Relaxed structures from a DFT study of an adatom of W on free-standing monolayer 2H-MoS2

They can include metastable forms and reference structures, such as a clean host or a free molecule. Learned potentials proposed many of the starting structures, and made any amorphous part.

A slab (Mo36S72W, charge +2), relaxed in r2SCAN+rVV10:
109
Lattice="19.0338 0 0 -9.5169 16.4837 0 0 0 19" pbc="T T F"
S 3.188 1.819 7.249
S 6.351 1.841 7.231
S 9.517 1.844 7.225
S 12.684 1.841 7.231
S 15.847 1.82 7.249
S -1.592 4.567 7.24
S 1.593 4.568 7.239
S 4.77 4.583 7.24
S 7.939 4.594 7.245
S 11.096 4.594 7.245
S 14.265 4.583 7.24
S -3.182 7.323 7.241
S 0 7.317 7.23
S 3.183 7.322 7.241
S -1.589 10.068 7.227
S 1.59 10.068 7.227
S -6.326 12.776 7.24
S -3.168 12.818 7.229
S 0 12.821 7.218
S 3.169 12.818 7.23
S 6.326 12.776 7.24
S -7.926 15.603 7.248
S -4.763 15.58 7.24
S -1.585 15.575 7.22
S 1.586 15.575 7.22
S 4.764 15.579 7.24
S 7.926 15.604 7.248
S 0 1.826 7.253
S 6.366 7.344 7.268
S 9.518 7.35 7.283
S 12.669 7.344 7.268
S -4.772 10.068 7.26
S 4.773 10.067 7.26
S 9.517 12.789 7.344
S 8.002 10.125 7.388
S 11.032 10.126 7.388
Mo 0 0.015 8.826
Mo 3.191 0 8.82
Mo 6.355 0.007 8.787
Mo 9.517 0.007 8.776
Mo 12.68 0.007 8.787
Mo 15.843 0 8.82
Mo 1.593 2.739 8.804
Mo 17.442 2.739 8.804
Mo 4.771 2.752 8.798
Mo 7.936 2.752 8.79
Mo 11.099 2.752 8.791
Mo 14.264 2.752 8.798
Mo 0 5.486 8.79
Mo 3.177 5.489 8.796
Mo 6.349 5.495 8.806
Mo 9.517 5.497 8.818
Mo 12.685 5.495 8.807
Mo 15.858 5.49 8.796
Mo -4.755 8.238 8.814
Mo -1.585 8.237 8.787
Mo 1.585 8.236 8.787
Mo 4.756 8.238 8.814
Mo -3.165 10.988 8.793
Mo 0 10.988 8.778
Mo 3.165 10.988 8.793
Mo -4.748 13.74 8.789
Mo -1.581 13.74 8.778
Mo 1.582 13.74 8.778
Mo 4.748 13.74 8.79
Mo -7.883 13.783 8.771
Mo 7.883 13.784 8.771
Mo 7.933 8.234 8.857
Mo 11.101 8.234 8.857
Mo -6.323 10.985 8.852
Mo 6.323 10.985 8.852
Mo 9.517 11.067 9.05
S 6.359 1.834 10.35
S 9.517 1.83 10.344
S 0 7.321 10.344
S -1.574 10.071 10.342
S 1.575 10.071 10.342
S -3.157 12.826 10.344
S 0 12.822 10.334
S 3.157 12.826 10.344
S -1.574 15.571 10.336
S 1.575 15.571 10.336
S 3.195 1.845 10.359
S 12.676 1.834 10.35
S 15.84 1.846 10.36
S 0.001 1.855 10.37
S -1.588 4.578 10.352
S 1.589 4.578 10.352
S 4.762 4.579 10.357
S 7.931 4.569 10.362
S 11.104 4.569 10.362
S 14.273 4.579 10.357
S -3.159 7.319 10.355
S 3.16 7.319 10.355
S 6.324 7.305 10.383
S 9.517 7.301 10.409
S 12.71 7.306 10.383
S 7.839 10.021 10.438
S 11.194 10.023 10.438
S -4.715 10.064 10.379
S 4.716 10.063 10.379
S -6.318 12.832 10.362
S 6.32 12.832 10.363
S -4.721 15.568 10.352
S 4.722 15.568 10.352
S -7.943 15.612 10.471
S 7.943 15.612 10.471
W 9.516 13.807 10.751
S 9.517 11.941 11.782

A slab (Mo36S72W), relaxed in r2SCAN+rVV10:
109
Lattice="19.0338 0 0 -9.5169 16.4837 0 0 0 19" pbc="T T F"
S 6.148 12.707 7.615
S 14.28 4.608 7.738
S 12.717 7.314 7.738
S 9.462 1.812 7.812
S 12.652 1.832 7.771
S 15.854 1.895 7.815
S 7.887 4.541 7.812
S -1.558 4.612 7.797
S 11.072 4.561 7.759
S -3.133 7.348 7.763
S 0.036 7.343 7.808
S 3.186 7.318 7.832
S 6.33 7.296 7.818
S 9.499 7.293 7.771
S 4.769 10.048 7.812
S 7.979 10.043 7.808
S 11.155 10.034 7.815
S -4.715 10.08 7.796
S -1.553 10.096 7.808
S 1.613 10.088 7.819
S 9.714 12.709 7.828
S 0 12.836 7.832
S 3.156 12.842 7.812
S 1.553 15.57 7.817
S 4.757 15.624 7.807
S 7.934 15.791 7.83
S 6.283 1.795 7.884
S 0.01 1.857 7.909
S 4.732 4.529 7.865
S 1.604 4.571 7.861
S -6.318 12.816 7.909
S -3.17 12.839 7.861
S -1.643 15.569 7.864
S 3.128 1.743 7.953
S -4.857 15.573 7.953
S -8.059 15.494 8.125
Mo 7.896 13.712 8.851
Mo 11.074 2.746 9.332
Mo 14.231 2.807 9.311
Mo -3.171 5.526 9.32
Mo 9.501 5.469 9.332
Mo 12.685 5.491 9.294
Mo -4.73 8.227 9.32
Mo 11.133 8.173 9.311
Mo -1.561 8.256 9.349
Mo 6.392 10.977 9.322
Mo 4.772 13.783 9.323
Mo 9.492 0 9.386
Mo 12.664 0.018 9.352
Mo 15.803 0.11 9.417
Mo 7.902 2.73 9.392
Mo -1.6 2.836 9.399
Mo 0.006 5.53 9.379
Mo 3.177 5.506 9.41
Mo 6.333 5.472 9.387
Mo 4.769 8.237 9.381
Mo 7.935 8.21 9.353
Mo 1.608 8.259 9.378
Mo -6.274 10.932 9.398
Mo 9.584 10.883 9.417
Mo -3.139 10.977 9.379
Mo 0.026 10.999 9.378
Mo 3.201 11.005 9.367
Mo -1.574 13.734 9.41
Mo 1.588 13.747 9.381
Mo 4.728 2.723 9.459
Mo 1.579 2.78 9.462
Mo -4.734 13.713 9.462
Mo -3.208 16.469 9.459
Mo 18.9 0.177 9.624
Mo 11.188 13.532 9.623
Mo -6.419 16.44 9.56
S 6.602 12.969 10.74
S 9.515 1.839 10.926
S 12.664 1.863 10.885
S 15.754 1.991 10.909
S 7.937 4.573 10.926
S 11.104 4.579 10.871
S 14.253 4.622 10.864
S -1.616 4.668 10.926
S -3.16 7.333 10.887
S 6.356 7.314 10.929
S 9.532 7.288 10.886
S 12.716 7.284 10.864
S 0.009 7.36 10.927
S 3.185 7.353 10.949
S 11.189 9.9 10.909
S -4.696 10.003 10.926
S 7.936 10.029 10.917
S -1.552 10.064 10.927
S 1.621 10.093 10.932
S 4.811 10.104 10.906
S 0.03 12.818 10.949
S 3.225 12.851 10.906
S 1.582 15.584 10.929
S 4.723 15.595 10.917
S 3.141 1.838 11.049
S 6.344 1.83 10.994
S 1.582 4.646 10.974
S 4.757 4.589 10.974
S -3.116 12.783 10.973
W 8.74 14.203 10.963
S -4.768 15.537 11.049
S -1.578 15.561 10.973
S -0.029 2.044 11.055
S -6.177 12.689 11.054
S -8.114 15.463 11.178
S 9.986 12.328 11.385
S 7.74 16.218 11.383

A slab (Mo36S72W, net moment 2 μB), relaxed in r2SCAN+rVV10:
109
Lattice="19.0338 0 0 -9.5169 16.4837 0 0 0 19" pbc="T T F"
S 6.17 12.719 7.599
S 12.659 1.827 7.731
S 11.076 4.563 7.718
S 14.28 4.602 7.698
S -3.138 7.345 7.722
S 9.498 7.302 7.731
S 12.712 7.318 7.698
S 6.293 1.801 7.825
S 9.471 1.814 7.765
S 0.008 1.856 7.836
S 15.857 1.872 7.776
S 4.737 4.538 7.81
S 7.893 4.547 7.765
S -1.562 4.605 7.75
S 1.601 4.573 7.804
S 0.032 7.341 7.762
S 3.185 7.32 7.786
S 6.334 7.305 7.775
S 11.136 10.048 7.776
S -4.723 10.081 7.75
S -1.556 10.093 7.762
S 1.61 10.087 7.776
S 4.769 10.053 7.776
S 7.977 10.059 7.778
S 9.674 12.731 7.774
S -6.319 12.814 7.836
S -3.169 12.836 7.804
S 0.001 12.834 7.786
S 3.161 12.839 7.776
S -1.632 15.569 7.81
S 1.563 15.569 7.775
S 4.77 15.615 7.777
S 7.933 15.747 7.774
S 3.138 1.759 7.88
S -4.838 15.574 7.88
S -8.024 15.513 8.002
Mo 7.894 13.714 8.896
Mo 9.497 0 9.338
Mo 12.672 0.016 9.315
Mo 7.907 2.733 9.341
Mo 11.079 2.745 9.289
Mo -1.598 2.818 9.345
Mo 14.237 2.798 9.271
Mo -3.17 5.52 9.277
Mo 0.006 5.523 9.329
Mo 6.335 5.476 9.338
Mo 9.504 5.474 9.29
Mo 12.686 5.492 9.253
Mo -4.735 8.23 9.277
Mo 4.767 8.237 9.339
Mo 7.937 8.218 9.316
Mo 11.129 8.182 9.271
Mo -1.565 8.253 9.305
Mo 1.605 8.256 9.333
Mo -6.289 10.943 9.345
Mo -3.144 10.979 9.329
Mo 0.022 10.998 9.333
Mo 3.196 11.002 9.329
Mo 6.387 10.98 9.295
Mo 1.586 13.746 9.339
Mo 4.772 13.777 9.295
Mo 15.829 0.089 9.387
Mo 4.733 2.726 9.397
Mo 1.577 2.773 9.395
Mo 3.175 5.502 9.358
Mo 9.579 10.916 9.387
Mo -4.74 13.715 9.395
Mo -1.578 13.735 9.358
Mo -3.203 16.471 9.397
Mo 18.939 0.134 9.495
Mo 11.172 13.586 9.495
Mo -6.407 16.447 9.478
S 12.668 1.862 10.846
S 11.106 4.58 10.829
S 14.256 4.618 10.823
S -3.163 7.331 10.843
S 9.534 7.292 10.846
S 12.714 7.289 10.823
S 6.534 12.93 10.757
S 6.344 1.83 10.935
S 9.516 1.839 10.879
S 15.767 1.98 10.865
S 1.58 4.63 10.918
S 4.757 4.585 10.919
S 7.937 4.574 10.879
S -1.61 4.65 10.877
S 3.182 7.345 10.902
S 6.356 7.314 10.886
S 0.006 7.352 10.88
S 11.185 9.917 10.866
S -4.708 10.016 10.877
S 7.937 10.036 10.881
S -1.56 10.065 10.88
S 1.613 10.089 10.889
S 4.8 10.094 10.871
S -3.131 12.789 10.918
S 0.021 12.819 10.902
S 3.212 12.846 10.871
S -1.581 15.563 10.919
S 1.582 15.583 10.886
S 4.73 15.591 10.881
S 3.144 1.836 10.979
S -0.023 1.988 10.975
S -6.22 12.722 10.975
W 8.661 14.157 11.049
S -4.768 15.541 10.979
S -8.098 15.471 11.073
S 9.983 12.346 11.401
S 7.753 16.208 11.401

A slab (Mo36S72W, net moment 6 μB), relaxed in r2SCAN+rVV10:
109
Lattice="19.0338 0 0 -9.5169 16.4837 0 0 0 19" pbc="T T F"
S 3.169 1.829 7.226
S 6.341 1.831 7.201
S 9.517 1.831 7.193
S 12.693 1.831 7.201
S 15.865 1.829 7.226
S -1.586 4.567 7.215
S 1.587 4.568 7.215
S 4.757 4.575 7.201
S 7.93 4.578 7.192
S 11.104 4.578 7.192
S 14.277 4.575 7.201
S -3.171 7.323 7.195
S 0 7.318 7.2
S 3.172 7.323 7.195
S 6.345 7.326 7.192
S 9.517 7.326 7.192
S 12.689 7.326 7.192
S -4.76 10.074 7.195
S -1.587 10.072 7.192
S 1.587 10.072 7.192
S 4.76 10.074 7.195
S 7.933 10.076 7.201
S 11.102 10.076 7.201
S -6.354 12.825 7.215
S -3.178 12.824 7.2
S 0 12.821 7.192
S 3.179 12.824 7.2
S 6.354 12.825 7.215
S 9.517 12.824 7.226
S -4.767 15.573 7.215
S -1.588 15.568 7.195
S 1.588 15.568 7.195
S 4.768 15.573 7.215
S 0 1.813 7.274
S -7.946 15.576 7.274
S 7.946 15.576 7.274
Mo 9.517 0 8.749
Mo 9.517 5.494 8.747
Mo 12.687 5.496 8.75
Mo -4.758 8.241 8.749
Mo 4.759 8.241 8.749
Mo 11.104 8.239 8.75
Mo 0 10.989 8.747
Mo 0 -0.001 8.826
Mo 3.19 0.009 8.792
Mo 6.351 0 8.759
Mo 12.683 0 8.759
Mo 15.844 0.009 8.791
Mo 7.933 2.748 8.75
Mo 11.101 2.748 8.75
Mo 1.604 2.757 8.791
Mo 4.767 2.751 8.766
Mo 14.268 2.751 8.766
Mo 17.431 2.757 8.791
Mo -3.176 5.499 8.759
Mo 0 5.495 8.767
Mo 3.176 5.499 8.759
Mo 6.347 5.496 8.75
Mo -1.586 8.242 8.75
Mo 1.587 8.242 8.75
Mo 7.931 8.239 8.75
Mo -6.341 10.983 8.759
Mo -3.171 10.988 8.75
Mo 3.172 10.988 8.75
Mo 6.342 10.983 8.759
Mo 9.517 10.979 8.766
Mo -4.757 13.735 8.767
Mo -1.585 13.736 8.75
Mo 1.585 13.736 8.75
Mo 4.758 13.735 8.767
Mo 7.931 13.716 8.791
Mo 11.104 13.716 8.791
S 3.198 1.846 10.343
S 6.358 1.834 10.314
S 9.517 1.831 10.305
S 12.676 1.834 10.314
S 15.836 1.846 10.342
S -1.596 4.605 10.329
S 1.596 4.605 10.329
S 4.768 4.588 10.314
S 7.934 4.58 10.304
S 11.1 4.58 10.304
S 14.266 4.588 10.314
S -3.174 7.333 10.309
S 0 7.334 10.311
S 3.174 7.334 10.309
S 6.345 7.325 10.305
S 9.517 7.322 10.304
S 12.689 7.325 10.305
S -4.752 10.067 10.309
S -1.584 10.074 10.305
S 1.585 10.074 10.305
S 4.753 10.067 10.309
S 7.927 10.06 10.314
S 11.107 10.06 10.314
S -6.326 12.798 10.329
S -3.164 12.816 10.311
S 0 12.818 10.305
S 3.165 12.816 10.311
S 6.326 12.798 10.329
S 9.517 12.791 10.342
S -4.73 15.562 10.329
S -1.578 15.565 10.309
S 1.579 15.565 10.309
S 4.73 15.562 10.329
S 0 1.921 10.439
S -7.853 15.523 10.439
S 7.853 15.522 10.439
W 0 -0.001 11.808

A slab (Mo36S72W, net moment 4 μB), relaxed in r2SCAN+rVV10:
109
Lattice="19.0338 0 0 -9.5169 16.4837 0 0 0 19" pbc="T T F"
S 9.506 1.838 7.338
S 12.683 1.837 7.335
S 15.862 1.84 7.347
S -1.578 4.573 7.349
S 11.094 4.588 7.342
S 14.275 4.586 7.334
S -3.17 7.327 7.34
S 0.008 7.321 7.346
S 12.687 7.334 7.35
S -1.586 10.07 7.34
S 1.595 10.069 7.348
S -3.18 12.819 7.349
S -0.006 12.817 7.334
S 3.165 12.816 7.347
S -1.599 15.571 7.342
S 1.578 15.571 7.335
S 4.752 15.572 7.349
S 0.013 1.814 7.383
S 3.167 1.815 7.384
S 6.334 1.833 7.357
S 1.593 4.571 7.362
S 4.76 4.578 7.365
S 7.924 4.587 7.357
S 3.182 7.324 7.362
S 6.356 7.339 7.384
S 9.507 7.341 7.378
S -4.769 10.079 7.364
S 4.78 10.071 7.383
S 7.962 10.095 7.443
S 11.086 10.095 7.421
S -6.372 12.824 7.42
S 6.33 12.801 7.399
S -7.934 15.53 7.443
S -4.776 15.569 7.377
S 7.941 15.59 7.4
S 9.494 12.834 7.542
Mo 6.345 0.002 8.913
Mo 9.51 0.003 8.892
Mo 12.675 0.008 8.896
Mo 15.83 0.027 8.916
Mo 4.759 2.748 8.923
Mo 7.928 2.749 8.905
Mo -1.588 2.751 8.916
Mo 1.589 2.753 8.932
Mo 11.097 2.752 8.892
Mo 14.267 2.759 8.893
Mo -3.17 5.495 8.895
Mo 0.003 5.495 8.907
Mo 3.173 5.494 8.919
Mo 6.344 5.494 8.923
Mo 9.515 5.494 8.913
Mo 12.691 5.494 8.895
Mo -4.75 8.237 8.906
Mo -1.581 8.239 8.897
Mo 1.587 8.239 8.907
Mo 4.754 8.236 8.932
Mo 11.115 8.225 8.93
Mo -3.164 10.984 8.905
Mo 0.001 10.987 8.895
Mo 3.168 10.989 8.915
Mo -4.737 13.735 8.93
Mo -1.585 13.735 8.895
Mo 1.572 13.737 8.893
Mo 4.719 13.75 8.916
Mo 7.845 13.785 8.941
Mo 0.017 0.01 8.968
Mo 3.178 -0.001 8.962
Mo 7.935 8.238 8.962
Mo -6.326 10.978 8.959
Mo 6.344 10.97 8.967
Mo 9.539 10.967 9.042
Mo -7.9 13.728 9.042
S 12.678 1.841 10.447
S -0.005 12.819 10.45
S 1.572 15.572 10.447
S 3.18 1.847 10.494
S 6.353 1.833 10.469
S 9.517 1.831 10.451
S -0.002 1.866 10.493
S 15.838 1.862 10.464
S -1.59 4.587 10.461
S 1.584 4.591 10.476
S 4.758 4.579 10.477
S 7.934 4.572 10.469
S 11.108 4.573 10.454
S 14.275 4.584 10.45
S -3.162 7.32 10.455
S -0.002 7.327 10.46
S 3.16 7.322 10.476
S 6.335 7.311 10.494
S 9.53 7.303 10.49
S 12.711 7.304 10.466
S 7.916 10.048 10.55
S 11.162 9.999 10.524
S -4.723 10.053 10.48
S -1.576 10.068 10.454
S 1.576 10.072 10.461
S 4.728 10.058 10.493
S -6.25 12.807 10.524
S -3.142 12.812 10.466
S 3.134 12.826 10.463
S -7.915 15.594 10.55
S -4.732 15.568 10.49
S -1.579 15.566 10.454
S 4.724 15.588 10.465
S 6.247 12.803 10.558
S 7.897 15.66 10.558
S 9.917 12.59 10.938
W 8.109 13.633 11.666

A slab (Mo36S72W, charge +1, net moment 1 μB), relaxed in r2SCAN+rVV10:
109
Lattice="19.0338 0 0 -9.5169 16.4837 0 0 0 19" pbc="T T F"
S 6.186 12.729 7.615
S 12.653 1.829 7.738
S 11.073 4.561 7.724
S 14.278 4.604 7.703
S -3.137 7.346 7.729
S 9.497 7.294 7.737
S 12.713 7.315 7.703
S 6.29 1.8 7.843
S 9.467 1.813 7.776
S 15.85 1.882 7.78
S 4.737 4.533 7.826
S 7.89 4.543 7.776
S -1.56 4.604 7.759
S 1.604 4.567 7.82
S 0.035 7.341 7.773
S 3.189 7.319 7.8
S 6.333 7.3 7.787
S 7.975 10.048 7.782
S 11.142 10.037 7.78
S -4.723 10.083 7.759
S -1.555 10.096 7.773
S 1.616 10.09 7.79
S 4.777 10.057 7.789
S 9.699 12.715 7.779
S -3.173 12.842 7.82
S 0.003 12.838 7.8
S 3.168 12.845 7.79
S -1.636 15.571 7.826
S 1.559 15.57 7.787
S 4.759 15.618 7.783
S 7.931 15.776 7.78
S 3.14 1.749 7.905
S 0.009 1.844 7.864
S -6.329 12.822 7.864
S -4.845 15.58 7.904
S -8.027 15.512 8.049
Mo 7.928 13.733 8.866
Mo 12.668 0.021 9.326
Mo 11.076 2.746 9.299
Mo 14.231 2.802 9.277
Mo -3.172 5.52 9.284
Mo 0.006 5.521 9.341
Mo 9.503 5.471 9.299
Mo 12.684 5.491 9.26
Mo -4.736 8.229 9.284
Mo 7.938 8.212 9.325
Mo 11.129 8.175 9.277
Mo -1.564 8.254 9.314
Mo 1.608 8.257 9.345
Mo -3.146 10.981 9.341
Mo 0.024 11 9.345
Mo 3.204 11.007 9.342
Mo 6.399 10.978 9.31
Mo 4.777 13.788 9.311
Mo 9.495 0.002 9.353
Mo 15.816 0.095 9.387
Mo 4.734 2.725 9.419
Mo 7.906 2.732 9.356
Mo -1.602 2.818 9.356
Mo 1.583 2.767 9.415
Mo 3.178 5.501 9.373
Mo 6.336 5.474 9.352
Mo 4.772 8.239 9.352
Mo -6.291 10.939 9.356
Mo 9.577 10.901 9.387
Mo -4.743 13.723 9.415
Mo -1.578 13.738 9.373
Mo 1.591 13.749 9.352
Mo -3.203 16.473 9.42
Mo 18.914 0.124 9.545
Mo 11.15 13.57 9.545
Mo -6.406 16.448 9.514
S 6.581 12.956 10.744
S 11.105 4.58 10.839
S 14.253 4.62 10.831
S 12.714 7.286 10.831
S 9.517 1.84 10.893
S 12.664 1.867 10.856
S 15.757 1.986 10.874
S 1.581 4.632 10.933
S 4.759 4.588 10.937
S 7.939 4.573 10.893
S -1.613 4.653 10.887
S -3.164 7.33 10.851
S 3.185 7.347 10.915
S 6.358 7.312 10.899
S 9.535 7.286 10.856
S 0.007 7.353 10.89
S 11.185 9.905 10.873
S -4.708 10.012 10.887
S 7.941 10.027 10.891
S -1.559 10.065 10.89
S 1.617 10.091 10.9
S 4.808 10.099 10.884
S -3.129 12.789 10.933
S 0.024 12.82 10.915
S 3.219 12.85 10.885
S -1.578 15.563 10.938
S 1.581 15.586 10.9
S 4.724 15.6 10.892
S 3.147 1.84 11.006
S 6.347 1.833 10.957
S -0.024 1.999 10.99
S -6.212 12.716 10.989
W 8.702 14.18 11.025
S -4.763 15.541 11.006
S -8.111 15.464 11.136
S 9.985 12.329 11.385
S 7.741 16.218 11.384

A slab (Mo36S72W, charge +1, net moment 1 μB), relaxed in r2SCAN+rVV10:
109
Lattice="19.0338 0 0 -9.5169 16.4837 0 0 0 19" pbc="T T F"
S 6.119 12.69 7.585
S 9.502 1.829 7.745
S 12.684 1.831 7.74
S 7.921 4.566 7.745
S 11.096 4.574 7.727
S 14.282 4.582 7.727
S -3.166 7.329 7.735
S 0.003 7.319 7.745
S 3.166 7.304 7.747
S 6.348 7.312 7.749
S 9.515 7.321 7.74
S 12.696 7.329 7.727
S 4.738 10.024 7.736
S -1.591 10.079 7.745
S 1.576 10.067 7.738
S -0.022 12.826 7.747
S 3.12 12.827 7.736
S 1.576 15.577 7.749
S 3.164 1.793 7.834
S 6.327 1.821 7.781
S 15.874 1.826 7.808
S -1.573 4.568 7.763
S 1.591 4.56 7.779
S 4.753 4.555 7.771
S -4.761 10.089 7.763
S 7.982 10.075 7.775
S 11.105 10.086 7.808
S -3.186 12.833 7.779
S 9.64 12.805 7.818
S -4.795 15.579 7.834
S -1.609 15.575 7.77
S 4.786 15.611 7.775
S 7.979 15.682 7.818
S 0.02 1.803 7.863
S -6.359 12.852 7.863
S -7.969 15.546 7.971
Mo 7.781 13.65 8.941
Mo 9.511 0.006 9.31
Mo 12.68 0.01 9.309
Mo 7.929 2.746 9.314
Mo 11.095 2.749 9.292
Mo 14.255 2.772 9.302
Mo -3.172 5.502 9.296
Mo 0.002 5.503 9.319
Mo 3.175 5.493 9.323
Mo 6.347 5.485 9.31
Mo 9.515 5.486 9.292
Mo 12.689 5.494 9.279
Mo -4.751 8.238 9.296
Mo -1.583 8.243 9.297
Mo 1.586 8.239 9.3
Mo 4.75 8.217 9.303
Mo 7.935 8.228 9.309
Mo 11.115 8.211 9.302
Mo 6.335 10.94 9.271
Mo -3.164 10.986 9.319
Mo -0.002 10.989 9.3
Mo 3.161 10.982 9.289
Mo -1.586 13.739 9.323
Mo 1.56 13.741 9.303
Mo 4.711 13.752 9.271
Mo 3.174 0.001 9.441
Mo 6.344 0.004 9.353
Mo 15.869 0.033 9.408
Mo 4.762 2.745 9.353
Mo -1.583 2.778 9.362
Mo 1.603 2.768 9.376
Mo -6.316 10.976 9.362
Mo 9.55 10.979 9.408
Mo -4.732 13.74 9.376
Mo -0.017 0.051 9.513
Mo -7.894 13.696 9.513
S 11.105 4.579 10.842
S 14.262 4.603 10.848
S 12.704 7.301 10.848
S 4.745 10.05 10.841
S 3.146 12.82 10.841
S 6.298 12.793 10.82
S 6.365 1.843 10.897
S 9.521 1.838 10.862
S 12.67 1.846 10.857
S 3.194 1.867 10.949
S 15.8 1.93 10.896
S -1.596 4.625 10.885
S 1.592 4.622 10.897
S 4.769 4.593 10.884
S 7.939 4.579 10.862
S -3.168 7.328 10.852
S 0 7.341 10.862
S 3.167 7.328 10.868
S 6.344 7.314 10.862
S 9.52 7.302 10.857
S -4.723 10.04 10.885
S 7.909 10.042 10.871
S 11.158 9.97 10.896
S -1.573 10.065 10.862
S 1.586 10.073 10.854
S -3.131 12.804 10.897
S 0 12.814 10.868
S -4.716 15.569 10.949
S -1.568 15.569 10.884
S 1.576 15.573 10.862
S 4.721 15.564 10.871
S 0.029 1.957 10.961
S -6.222 12.782 10.961
S -7.914 15.577 11.046
W 8.314 13.957 11.167
S 9.98 12.473 11.415
S 7.861 16.142 11.415

A slab (Mo36S72W, charge +1, net moment 5 μB), relaxed in r2SCAN+rVV10:
109
Lattice="19.0338 0 0 -9.5169 16.4837 0 0 0 19" pbc="T T F"
S 3.171 1.83 7.301
S 6.341 1.834 7.269
S 9.517 1.834 7.256
S 12.694 1.834 7.269
S 15.864 1.83 7.301
S -1.587 4.565 7.286
S 1.588 4.565 7.286
S 4.759 4.574 7.269
S 7.931 4.579 7.256
S 11.103 4.579 7.256
S 14.276 4.574 7.269
S -3.173 7.322 7.258
S 0 7.316 7.264
S 3.174 7.322 7.258
S 6.347 7.325 7.256
S 9.517 7.326 7.256
S 12.687 7.325 7.256
S -4.762 10.074 7.258
S -1.588 10.072 7.253
S 1.588 10.072 7.253
S 4.763 10.074 7.258
S 7.935 10.076 7.269
S 11.099 10.076 7.269
S -6.356 12.826 7.286
S -3.181 12.826 7.264
S 0 12.823 7.253
S 3.182 12.826 7.264
S 6.357 12.826 7.286
S 9.517 12.823 7.301
S -4.769 15.576 7.286
S -1.588 15.571 7.258
S 1.589 15.571 7.258
S 4.77 15.576 7.286
S 0.001 1.814 7.357
S -7.946 15.577 7.357
S 7.947 15.577 7.357
Mo 6.354 0.002 8.827
Mo 9.517 0.002 8.813
Mo 12.68 0.002 8.827
Mo 7.935 2.75 8.816
Mo 11.1 2.75 8.816
Mo 4.769 2.753 8.841
Mo 14.266 2.753 8.841
Mo 0 5.495 8.836
Mo 3.179 5.501 8.827
Mo 6.349 5.496 8.816
Mo 9.517 5.494 8.812
Mo 12.685 5.496 8.816
Mo 15.856 5.501 8.826
Mo -4.76 8.241 8.813
Mo -1.587 8.242 8.813
Mo 1.588 8.242 8.813
Mo 4.76 8.241 8.813
Mo 7.932 8.237 8.816
Mo 11.103 8.237 8.816
Mo -3.172 10.988 8.813
Mo 0 10.989 8.808
Mo 3.173 10.988 8.813
Mo 6.342 10.98 8.827
Mo 9.517 10.977 8.841
Mo 12.692 10.98 8.827
Mo -4.757 13.736 8.836
Mo -1.585 13.737 8.813
Mo 1.586 13.737 8.813
Mo 4.758 13.736 8.836
Mo 0.001 0 8.908
Mo 3.196 0.014 8.871
Mo 15.839 0.014 8.871
Mo 1.61 2.76 8.871
Mo 17.424 2.76 8.871
Mo 7.932 13.709 8.871
Mo 11.103 13.709 8.871
S 3.204 1.85 10.417
S 6.365 1.835 10.384
S 9.517 1.832 10.371
S 12.67 1.835 10.383
S 15.83 1.85 10.417
S -1.602 4.616 10.399
S 1.602 4.616 10.399
S 4.772 4.594 10.384
S 7.936 4.582 10.371
S 11.099 4.581 10.371
S 14.263 4.594 10.383
S -3.175 7.338 10.373
S 0 7.339 10.375
S 3.176 7.338 10.373
S 6.346 7.326 10.371
S 9.517 7.32 10.371
S 12.689 7.326 10.371
S -4.75 10.065 10.373
S -1.583 10.075 10.367
S 1.584 10.075 10.367
S 4.751 10.065 10.373
S 7.925 10.054 10.383
S 11.11 10.054 10.383
S -6.319 12.788 10.399
S -3.161 12.814 10.375
S 0.001 12.818 10.367
S 3.162 12.814 10.375
S 6.32 12.788 10.399
S 9.517 12.784 10.417
S -4.717 15.563 10.399
S -1.574 15.565 10.373
S 1.575 15.565 10.373
S 4.718 15.563 10.399
S 0 1.957 10.514
S -7.822 15.505 10.514
S 7.823 15.505 10.514
W 0.001 0 11.747
